Relaxed surfaces of Ag2AlGaO4 (P-3m1)

Miller indices refer to the conventional cell with roughly a = 2.9 Å, c = 12.3 Å. A slab's termination, or an adsorbate's site, needn't be the most stable one. Unless it was free, the lattice is the bulk crystal's, which may come from another functional.

A (10-10) slab (8 Ag, 4 Al, 4 Ga and 16 O atoms), relaxed in r2SCAN:
32
Lattice="2.9314 0 0 0 12.3487 0 0 0 23.7084" pbc="T T F"
O 0 7.146 7.105
Ag 0 9.263 7.125
O 0 11.361 7.36
Ga 1.466 6.357 7.984
Al 1.466 12.089 8.185
O 0 5.154 8.726
Ag 0 3.031 8.825
O 0 0.903 8.876
O 1.466 7.162 9.746
Ag 1.466 9.259 9.753
O 1.466 11.361 9.865
Ga 0 6.117 10.548
Al 0 0.012 10.619
O 1.466 0.946 11.417
Ag 1.466 3.052 11.401
O 1.466 5.154 11.416
O 0 7.195 12.293
Ag 0 9.297 12.307
O 0 11.402 12.292
Al 1.466 12.336 13.09
Ga 1.466 6.232 13.161
O 0 0.987 13.843
Ag 0 3.09 13.955
O 0 5.186 13.962
O 1.466 11.446 14.832
Ag 1.466 9.317 14.883
O 1.466 7.195 14.982
Al 0 0.26 15.523
Ga 0 5.992 15.724
O 1.466 0.988 16.349
Ag 1.466 3.086 16.584
O 1.466 5.203 16.604

A (10-10) slab with CO added as an adsorbate (24 Ag, 12 Al, 1 C, 12 Ga and 49 O atoms), relaxed in r2SCAN with the first 48 atoms held:
98
Lattice="8.7942 0 0 0 12.3487 0 0 0 23.7084" pbc="T T F"
O 0 7.146 5.855
O 2.931 7.146 5.855
O 5.863 7.146 5.855
Ag 0 9.263 5.875
Ag 2.931 9.263 5.875
Ag 5.863 9.263 5.875
O 0 11.361 6.11
O 2.931 11.361 6.11
O 5.863 11.361 6.11
Ga 1.466 6.357 6.734
Ga 4.397 6.357 6.734
Ga 7.328 6.357 6.734
Al 1.466 12.089 6.935
Al 4.397 12.089 6.935
Al 7.328 12.089 6.935
O 0 5.154 7.476
O 2.931 5.154 7.476
O 5.863 5.154 7.476
O 0 0.903 7.626
O 2.931 0.903 7.626
O 5.863 0.903 7.626
Ag 0 3.031 7.575
Ag 2.931 3.031 7.575
Ag 5.863 3.031 7.575
O 1.466 7.162 8.496
O 4.397 7.162 8.496
O 7.328 7.162 8.496
Ag 1.466 9.259 8.503
Ag 4.397 9.259 8.503
Ag 7.328 9.259 8.503
O 1.466 11.361 8.615
O 4.397 11.361 8.615
O 7.328 11.361 8.615
Ga 0 6.117 9.298
Ga 2.931 6.117 9.298
Ga 5.863 6.117 9.298
Al 0 0.012 9.369
Al 2.931 0.012 9.369
Al 5.863 0.012 9.369
O 1.466 0.946 10.167
O 4.397 0.946 10.167
O 7.328 0.946 10.167
Ag 1.466 3.052 10.151
Ag 4.397 3.052 10.151
Ag 7.328 3.052 10.151
O 1.466 5.154 10.166
O 4.397 5.154 10.166
O 7.328 5.154 10.166
O 2.943 7.188 11.027
O 5.863 7.185 11.049
O 8.783 7.188 11.027
Ag 2.937 9.294 11.043
Ag 8.789 9.294 11.044
O 2.934 11.409 11.037
O 5.863 11.401 11.033
O 8.792 11.409 11.037
Ag 5.863 9.289 11.05
Al 1.466 12.344 11.83
Al 4.4 12.333 11.828
Al 7.326 12.333 11.828
Ga 1.466 6.239 11.902
Ga 4.395 6.214 11.91
Ga 7.331 6.214 11.91
O 0.01 0.977 12.634
O 2.922 0.977 12.634
O 5.863 0.97 12.607
Ag 5.863 3.074 12.729
O 0.012 5.188 12.735
O 2.92 5.188 12.735
O 5.863 5.17 12.708
Ag 0.013 3.088 12.768
Ag 2.919 3.088 12.769
O 1.466 11.433 13.532
O 1.466 7.245 13.617
Ag 1.466 9.325 13.58
Ag 4.404 9.286 13.618
Ag 7.322 9.286 13.619
O 4.404 11.404 13.553
O 7.322 11.404 13.554
O 4.409 7.185 13.734
O 7.317 7.185 13.735
Al 2.983 0.129 14.252
Al 8.743 0.129 14.253
Al 5.863 0.237 14.285
Ga 5.864 5.938 14.487
Ga 2.944 6.067 14.473
Ga 8.783 6.067 14.473
O 4.382 0.918 15.108
O 7.344 0.919 15.108
O 1.467 0.643 15.273
O 4.378 5.178 15.334
O 7.349 5.177 15.334
Ag 4.351 3.043 15.36
Ag 7.379 3.043 15.36
O 1.466 5.548 15.481
Ag 1.47 3.511 15.899
C 1.473 1.542 16.405
O 1.48 1.053 17.488

A (10-10) slab with CO added as an adsorbate (24 Ag, 12 Al, 1 C, 12 Ga and 49 O atoms), relaxed in r2SCAN with the first 48 atoms held:
98
Lattice="8.7942 0 0 0 12.3487 0 0 0 23.7084" pbc="T T F"
O 0 7.146 5.855
O 2.931 7.146 5.855
O 5.863 7.146 5.855
Ag 0 9.263 5.875
Ag 2.931 9.263 5.875
Ag 5.863 9.263 5.875
O 0 11.361 6.11
O 2.931 11.361 6.11
O 5.863 11.361 6.11
Ga 1.466 6.357 6.734
Ga 4.397 6.357 6.734
Ga 7.328 6.357 6.734
Al 1.466 12.089 6.935
Al 4.397 12.089 6.935
Al 7.328 12.089 6.935
O 0 5.154 7.476
O 2.931 5.154 7.476
O 5.863 5.154 7.476
O 0 0.903 7.626
O 2.931 0.903 7.626
O 5.863 0.903 7.626
Ag 0 3.031 7.575
Ag 2.931 3.031 7.575
Ag 5.863 3.031 7.575
O 1.466 7.162 8.496
O 4.397 7.162 8.496
O 7.328 7.162 8.496
Ag 1.466 9.259 8.503
Ag 4.397 9.259 8.503
Ag 7.328 9.259 8.503
O 1.466 11.361 8.615
O 4.397 11.361 8.615
O 7.328 11.361 8.615
Ga 0 6.117 9.298
Ga 2.931 6.117 9.298
Ga 5.863 6.117 9.298
Al 0 0.012 9.369
Al 2.931 0.012 9.369
Al 5.863 0.012 9.369
O 1.466 0.946 10.167
O 4.397 0.946 10.167
O 7.328 0.946 10.167
Ag 1.466 3.052 10.151
Ag 4.397 3.052 10.151
Ag 7.328 3.052 10.151
O 1.466 5.154 10.166
O 4.397 5.154 10.166
O 7.328 5.154 10.166
O 0 7.193 11.044
O 2.93 7.195 11.042
O 5.864 7.195 11.042
O 0 11.401 11.041
O 2.931 11.403 11.039
O 5.863 11.403 11.039
Ag 0 9.296 11.057
Ag 2.931 9.299 11.055
Ag 5.863 9.298 11.055
Al 1.463 12.337 11.845
Al 4.397 12.338 11.833
Al 7.331 12.337 11.846
Ga 1.465 6.228 11.909
Ga 4.397 6.235 11.909
Ga 7.329 6.228 11.909
O 0 0.961 12.627
O 2.934 0.994 12.586
O 5.86 0.993 12.586
Ag 0 3.068 12.714
Ag 2.932 3.093 12.7
Ag 5.862 3.093 12.7
O 0 5.177 12.712
O 2.932 5.189 12.713
O 5.862 5.189 12.713
Ag 1.472 9.315 13.632
Ag 4.397 9.322 13.63
Ag 7.322 9.314 13.632
O 1.49 11.439 13.575
O 7.305 11.439 13.575
O 4.397 11.451 13.577
O 1.464 7.195 13.731
O 4.397 7.199 13.733
O 7.33 7.194 13.73
Al 8.792 0.184 14.323
Al 2.939 0.263 14.26
Al 5.856 0.264 14.261
Ga 0 5.989 14.471
Ga 2.931 5.995 14.474
Ga 5.863 5.995 14.474
O 1.482 0.998 15.097
O 4.396 0.99 15.096
O 7.312 1.001 15.096
Ag 1.47 3.091 15.326
Ag 4.397 3.088 15.332
Ag 7.324 3.092 15.324
O 1.466 5.208 15.357
O 4.397 5.207 15.356
O 7.328 5.208 15.357
C 0.038 11.397 16.245
O 0.084 11.127 17.337

A (10-10) slab with CO added as an adsorbate (24 Ag, 12 Al, 1 C, 12 Ga and 49 O atoms), relaxed in r2SCAN with the first 48 atoms held:
98
Lattice="8.7942 0 0 0 12.3487 0 0 0 23.7084" pbc="T T F"
O 0 7.146 5.855
O 2.931 7.146 5.855
O 5.863 7.146 5.855
Ag 0 9.263 5.875
Ag 2.931 9.263 5.875
Ag 5.863 9.263 5.875
O 0 11.361 6.11
O 2.931 11.361 6.11
O 5.863 11.361 6.11
Ga 1.466 6.357 6.734
Ga 4.397 6.357 6.734
Ga 7.328 6.357 6.734
Al 1.466 12.089 6.935
Al 4.397 12.089 6.935
Al 7.328 12.089 6.935
O 0 5.154 7.476
O 2.931 5.154 7.476
O 5.863 5.154 7.476
O 0 0.903 7.626
O 2.931 0.903 7.626
O 5.863 0.903 7.626
Ag 0 3.031 7.575
Ag 2.931 3.031 7.575
Ag 5.863 3.031 7.575
O 1.466 7.162 8.496
O 4.397 7.162 8.496
O 7.328 7.162 8.496
Ag 1.466 9.259 8.503
Ag 4.397 9.259 8.503
Ag 7.328 9.259 8.503
O 1.466 11.361 8.615
O 4.397 11.361 8.615
O 7.328 11.361 8.615
Ga 0 6.117 9.298
Ga 2.931 6.117 9.298
Ga 5.863 6.117 9.298
Al 0 0.012 9.369
Al 2.931 0.012 9.369
Al 5.863 0.012 9.369
O 1.466 0.946 10.167
O 4.397 0.946 10.167
O 7.328 0.946 10.167
Ag 1.466 3.052 10.151
Ag 4.397 3.052 10.151
Ag 7.328 3.052 10.151
O 1.466 5.154 10.166
O 4.397 5.154 10.166
O 7.328 5.154 10.166
O 2.931 7.193 11.041
O 5.864 7.193 11.043
O 8.793 7.193 11.043
O -0.001 11.402 11.041
O 2.931 11.403 11.041
O 5.863 11.402 11.041
Ag -0.001 9.297 11.057
Ag 2.931 9.297 11.056
Ag 5.864 9.297 11.057
Al 1.466 12.336 11.839
Al 4.397 12.336 11.839
Al 7.329 12.337 11.839
Ga 1.466 6.231 11.909
Ga 4.397 6.232 11.91
Ga 7.328 6.229 11.91
O 0 0.988 12.593
O 2.931 0.989 12.595
O 5.863 0.988 12.593
Ag 0.005 3.089 12.714
Ag 2.931 3.089 12.716
Ag 5.858 3.089 12.714
O 0.001 5.186 12.715
O 2.931 5.186 12.716
O 5.862 5.186 12.715
Ag 1.466 9.318 13.628
Ag 4.397 9.319 13.628
Ag 7.328 9.317 13.634
O 1.466 11.443 13.575
O 4.397 11.443 13.576
O 7.328 11.446 13.583
O 1.466 7.199 13.724
O 4.397 7.199 13.724
O 7.328 7.194 13.736
Al 0.001 0.257 14.272
Al 2.932 0.256 14.273
Al 5.862 0.257 14.272
Ga 2.931 6.005 14.471
Ga 5.863 5.995 14.475
Ga 8.793 5.995 14.474
O 1.464 0.977 15.099
O 4.399 0.978 15.099
O 7.329 0.988 15.098
Ag 7.329 3.084 15.33
Ag 1.464 3.084 15.38
Ag 4.399 3.085 15.379
O 1.466 5.223 15.361
O 4.397 5.223 15.362
O 7.328 5.199 15.354
C 2.911 3.487 17.548
O 2.897 4.301 18.331

A (10-10) slab (24 Ag, 12 Al, 12 Ga and 48 O atoms), relaxed in HSE06+D4 with the first 48 atoms held:
96
Lattice="8.7942 0 0 0 12.3487 0 0 0 23.7084" pbc="T T F"
O 0 7.146 5.855
O 2.931 7.146 5.855
O 5.863 7.146 5.855
Ag 0 9.263 5.875
Ag 2.931 9.263 5.875
Ag 5.863 9.263 5.875
O 0 11.361 6.11
O 2.931 11.361 6.11
O 5.863 11.361 6.11
Ga 1.466 6.357 6.734
Ga 4.397 6.357 6.734
Ga 7.328 6.357 6.734
Al 1.466 12.089 6.935
Al 4.397 12.089 6.935
Al 7.328 12.089 6.935
O 0 5.154 7.476
O 2.931 5.154 7.476
O 5.863 5.154 7.476
O 0 0.903 7.626
O 2.931 0.903 7.626
O 5.863 0.903 7.626
Ag 0 3.031 7.575
Ag 2.931 3.031 7.575
Ag 5.863 3.031 7.575
O 1.466 7.162 8.496
O 4.397 7.162 8.496
O 7.328 7.162 8.496
Ag 1.466 9.259 8.503
Ag 4.397 9.259 8.503
Ag 7.328 9.259 8.503
O 1.466 11.361 8.615
O 4.397 11.361 8.615
O 7.328 11.361 8.615
Ga 0 6.117 9.298
Ga 2.931 6.117 9.298
Ga 5.863 6.117 9.298
Al 0 0.012 9.369
Al 2.931 0.012 9.369
Al 5.863 0.012 9.369
O 1.466 0.946 10.167
O 4.397 0.946 10.167
O 7.328 0.946 10.167
Ag 1.466 3.052 10.151
Ag 4.397 3.052 10.151
Ag 7.328 3.052 10.151
O 1.466 5.154 10.166
O 4.397 5.154 10.166
O 7.328 5.154 10.166
O 0 7.203 11.027
O 2.931 7.203 11.027
O 5.863 7.203 11.027
Ag 0 9.298 11.044
Ag 2.931 9.298 11.044
Ag 5.863 9.298 11.044
O 0 11.395 11.029
O 2.931 11.395 11.029
O 5.863 11.395 11.029
Al 1.466 12.334 11.818
Al 4.397 12.334 11.818
Al 7.328 12.334 11.818
Ga 1.466 6.235 11.884
Ga 4.397 6.235 11.884
Ga 7.328 6.235 11.884
O 0 0.995 12.56
O 2.931 0.995 12.56
O 5.863 0.995 12.56
Ag 0 3.09 12.678
Ag 2.931 3.09 12.678
Ag 5.863 3.09 12.678
O 0 5.181 12.674
O 2.931 5.181 12.674
O 5.863 5.181 12.674
Ag 1.466 9.32 13.63
Ag 4.397 9.32 13.63
Ag 7.328 9.32 13.63
O 1.466 11.448 13.551
O 4.397 11.448 13.551
O 7.328 11.448 13.551
O 1.466 7.196 13.694
O 4.397 7.196 13.694
O 7.328 7.196 13.694
Al 0 0.271 14.228
Al 2.931 0.271 14.228
Al 5.863 0.271 14.228
Ga 0 5.985 14.422
Ga 2.931 5.985 14.422
Ga 5.863 5.985 14.422
O 1.466 1 15.049
O 4.397 1 15.049
O 7.328 1 15.049
Ag 1.466 3.086 15.316
Ag 4.397 3.086 15.316
Ag 7.328 3.086 15.316
O 1.466 5.197 15.295
O 4.397 5.197 15.295
O 7.328 5.197 15.295

A (10-10) slab with CO added as an adsorbate (24 Ag, 12 Al, 1 C, 12 Ga and 49 O atoms), relaxed in HSE06+D4 with the first 48 atoms held:
98
Lattice="8.7942 0 0 0 12.3487 0 0 0 23.7084" pbc="T T F"
O 0 7.146 5.855
O 2.931 7.146 5.855
O 5.863 7.146 5.855
Ag 0 9.263 5.875
Ag 2.931 9.263 5.875
Ag 5.863 9.263 5.875
O 0 11.361 6.11
O 2.931 11.361 6.11
O 5.863 11.361 6.11
Ga 1.466 6.357 6.734
Ga 4.397 6.357 6.734
Ga 7.328 6.357 6.734
Al 1.466 12.089 6.935
Al 4.397 12.089 6.935
Al 7.328 12.089 6.935
O 0 5.154 7.476
O 2.931 5.154 7.476
O 5.863 5.154 7.476
O 0 0.903 7.626
O 2.931 0.903 7.626
O 5.863 0.903 7.626
Ag 0 3.031 7.575
Ag 2.931 3.031 7.575
Ag 5.863 3.031 7.575
O 1.466 7.162 8.496
O 4.397 7.162 8.496
O 7.328 7.162 8.496
Ag 1.466 9.259 8.503
Ag 4.397 9.259 8.503
Ag 7.328 9.259 8.503
O 1.466 11.361 8.615
O 4.397 11.361 8.615
O 7.328 11.361 8.615
Ga 0 6.117 9.298
Ga 2.931 6.117 9.298
Ga 5.863 6.117 9.298
Al 0 0.012 9.369
Al 2.931 0.012 9.369
Al 5.863 0.012 9.369
O 1.466 0.946 10.167
O 4.397 0.946 10.167
O 7.328 0.946 10.167
Ag 1.466 3.052 10.151
Ag 4.397 3.052 10.151
Ag 7.328 3.052 10.151
O 1.466 5.154 10.166
O 4.397 5.154 10.166
O 7.328 5.154 10.166
O 2.944 7.194 11.013
O 5.863 7.192 11.036
O 8.781 7.194 11.012
Ag 2.936 9.293 11.034
Ag 5.863 9.288 11.04
Ag 8.789 9.293 11.034
O 2.934 11.4 11.023
O 5.863 11.391 11.019
O 8.792 11.4 11.023
Al 1.465 12.338 11.808
Al 4.401 12.327 11.805
Al 7.325 12.327 11.805
Ga 1.465 6.243 11.877
Ga 4.394 6.215 11.885
Ga 7.331 6.215 11.885
O 0.009 0.981 12.601
O 2.922 0.981 12.601
O 5.862 0.972 12.574
Ag 0.014 3.086 12.749
Ag 2.916 3.086 12.748
Ag 5.863 3.07 12.704
O 0.013 5.182 12.7
O 2.918 5.182 12.7
O 5.862 5.161 12.67
O 1.466 11.429 13.502
O 4.402 11.398 13.52
O 7.323 11.398 13.519
O 1.465 7.249 13.577
Ag 1.465 9.325 13.58
Ag 4.402 9.282 13.622
Ag 7.323 9.282 13.621
O 4.408 7.18 13.702
O 7.316 7.18 13.701
Al 2.986 0.134 14.205
Al 8.738 0.133 14.205
Al 5.862 0.24 14.24
Ga 5.862 5.92 14.438
Ga 2.944 6.06 14.423
Ga 8.78 6.059 14.423
O 4.382 0.92 15.059
O 7.341 0.918 15.059
O 1.464 0.667 15.208
Ag 4.345 3.032 15.35
O 4.376 5.159 15.274
O 7.348 5.161 15.275
Ag 7.379 3.032 15.352
O 1.465 5.554 15.428
Ag 1.461 3.532 15.87
C 1.459 1.544 16.329
O 1.452 1.046 17.405

A (10-10) slab with CO added as an adsorbate (24 Ag, 12 Al, 1 C, 12 Ga and 49 O atoms), relaxed in HSE06+D4 with the first 48 atoms held:
98
Lattice="8.7942 0 0 0 12.3487 0 0 0 23.7084" pbc="T T F"
O 0 7.146 5.855
O 2.931 7.146 5.855
O 5.863 7.146 5.855
Ag 0 9.263 5.875
Ag 2.931 9.263 5.875
Ag 5.863 9.263 5.875
O 0 11.361 6.11
O 2.931 11.361 6.11
O 5.863 11.361 6.11
Ga 1.466 6.357 6.734
Ga 4.397 6.357 6.734
Ga 7.328 6.357 6.734
Al 1.466 12.089 6.935
Al 4.397 12.089 6.935
Al 7.328 12.089 6.935
O 0 5.154 7.476
O 2.931 5.154 7.476
O 5.863 5.154 7.476
O 0 0.903 7.626
O 2.931 0.903 7.626
O 5.863 0.903 7.626
Ag 0 3.031 7.575
Ag 2.931 3.031 7.575
Ag 5.863 3.031 7.575
O 1.466 7.162 8.496
O 4.397 7.162 8.496
O 7.328 7.162 8.496
Ag 1.466 9.259 8.503
Ag 4.397 9.259 8.503
Ag 7.328 9.259 8.503
O 1.466 11.361 8.615
O 4.397 11.361 8.615
O 7.328 11.361 8.615
Ga 0 6.117 9.298
Ga 2.931 6.117 9.298
Ga 5.863 6.117 9.298
Al 0 0.012 9.369
Al 2.931 0.012 9.369
Al 5.863 0.012 9.369
O 1.466 0.946 10.167
O 4.397 0.946 10.167
O 7.328 0.946 10.167
Ag 1.466 3.052 10.151
Ag 4.397 3.052 10.151
Ag 7.328 3.052 10.151
O 1.466 5.154 10.166
O 4.397 5.154 10.166
O 7.328 5.154 10.166
O 0 7.2 11.029
O 2.93 7.202 11.028
O 5.864 7.202 11.028
Ag 0 9.296 11.041
Ag 2.932 9.298 11.039
Ag 5.862 9.298 11.04
O 0 11.392 11.025
O 2.932 11.395 11.024
O 5.863 11.395 11.024
Al 1.463 12.333 11.821
Al 4.397 12.334 11.81
Al 7.331 12.333 11.821
Ga 1.465 6.23 11.885
Ga 4.397 6.237 11.885
Ga 7.329 6.23 11.885
O 2.934 1 12.55
O 5.86 1 12.55
O 0 0.97 12.587
Ag 0 3.069 12.685
Ag 2.932 3.092 12.673
Ag 5.862 3.092 12.673
O 0 5.171 12.676
O 2.932 5.182 12.677
O 5.862 5.182 12.677
O 1.489 11.44 13.537
O 7.305 11.44 13.537
O 4.397 11.453 13.542
Ag 1.472 9.315 13.619
Ag 4.397 9.324 13.624
Ag 7.322 9.315 13.62
O 1.464 7.194 13.694
O 4.397 7.198 13.696
O 7.33 7.194 13.694
Al 2.937 0.275 14.213
Al 5.857 0.275 14.213
Al 0 0.204 14.266
Ga 0 5.981 14.421
Ga 2.932 5.986 14.424
Ga 5.862 5.986 14.424
O 1.481 1.009 15.043
O 4.397 1.002 15.044
O 7.313 1.009 15.042
Ag 1.469 3.09 15.302
Ag 4.397 3.088 15.309
Ag 7.325 3.09 15.302
O 1.466 5.199 15.299
O 4.397 5.2 15.299
O 7.328 5.199 15.299
C 0.005 11.342 16.172
O 0.012 10.996 17.237
